Relaxed crystal structures

Mn2Fe2O5 (Cmcm), relaxed in r2SCAN:
{"group": "Cmcm", "cell": {"a": 2.912, "b": 9.863, "c": 12.666}, "sites": [["Mn", "4a", 0, 0, 0], ["Mn", "4c", 0, 0.5073, 0.25], ["Fe", "8f", 0, 0.26, 0.1169], ["O", "4c", 0, 0.1585, 0.25], ["O", "8f", 0, 0.3563, 0.5469], ["O", "8f", 0, 0.099, 0.6429]]}

Mn2Fe2O5 (C2/m), relaxed in r2SCAN:
{"group": "C2/m", "cell": {"a": 21.966, "b": 3.029, "c": 5.963, "beta": 97.93}, "sites": [["Fe", "4i", 0.057, 0, 0.7816], ["Fe", "4i", 0.1957, 0, 0.6031], ["Mn", "4i", 0.584, 0, 0.2969], ["Mn", "4i", 0.1948, 0, 0.0941], ["O", "4i", 0.5055, 0, 0.7506], ["O", "4i", 0.1025, 0, 0.0702], ["O", "4i", 0.1057, 0, 0.5351], ["O", "4i", 0.707, 0, 0.8404], ["O", "4i", 0.7046, 0, 0.3627]]}

MnFe2O4 (Pmma), relaxed in r2SCAN:
{"group": "Pmma", "cell": {"a": 5.914, "b": 3.085, "c": 8.244}, "sites": [["Mn", "2e", 0.25, 0, 0.269], ["Fe", "2b", 0, 0.5, 0], ["Fe", "2f", 0.25, 0.5, 0.6298], ["O", "2e", 0.25, 0, 0.0242], ["O", "2e", 0.25, 0, 0.4952], ["O", "4j", 0.0108, 0.5, 0.2416]]}

Mn2Fe6O11 (C2/m), relaxed in r2SCAN:
{"group": "C2/m", "cell": {"a": 12.681, "b": 3.044, "c": 12.039, "beta": 118}, "sites": [["Fe", "4i", 0.1647, 0, 0.1174], ["Fe", "4i", 0.4512, 0, 0.1626], ["Fe", "4i", 0.6374, 0, 0.4316], ["Mn", "4i", 0.8972, 0, 0.3593], ["O", "4i", 0.5965, 0, 0.1517], ["O", "4i", 0.3275, 0, 0.2291], ["O", "4i", 0.8787, 0, 0.0514], ["O", "4i", 0.0343, 0, 0.3142], ["O", "4i", 0.7941, 0, 0.438], ["O", "2d", 0, 0.5, 0.5]]}

MnFeO3 (R-3), relaxed in r2SCAN:
{"group": "R-3", "cell": {"a": 4.979, "c": 13.729}, "sites": [["Fe", "6c", 0, 0, 0.3608], ["Mn", "6c", 0, 0, 0.154], ["O", "18f", 0.3122, 0.0114, 0.2471]]}
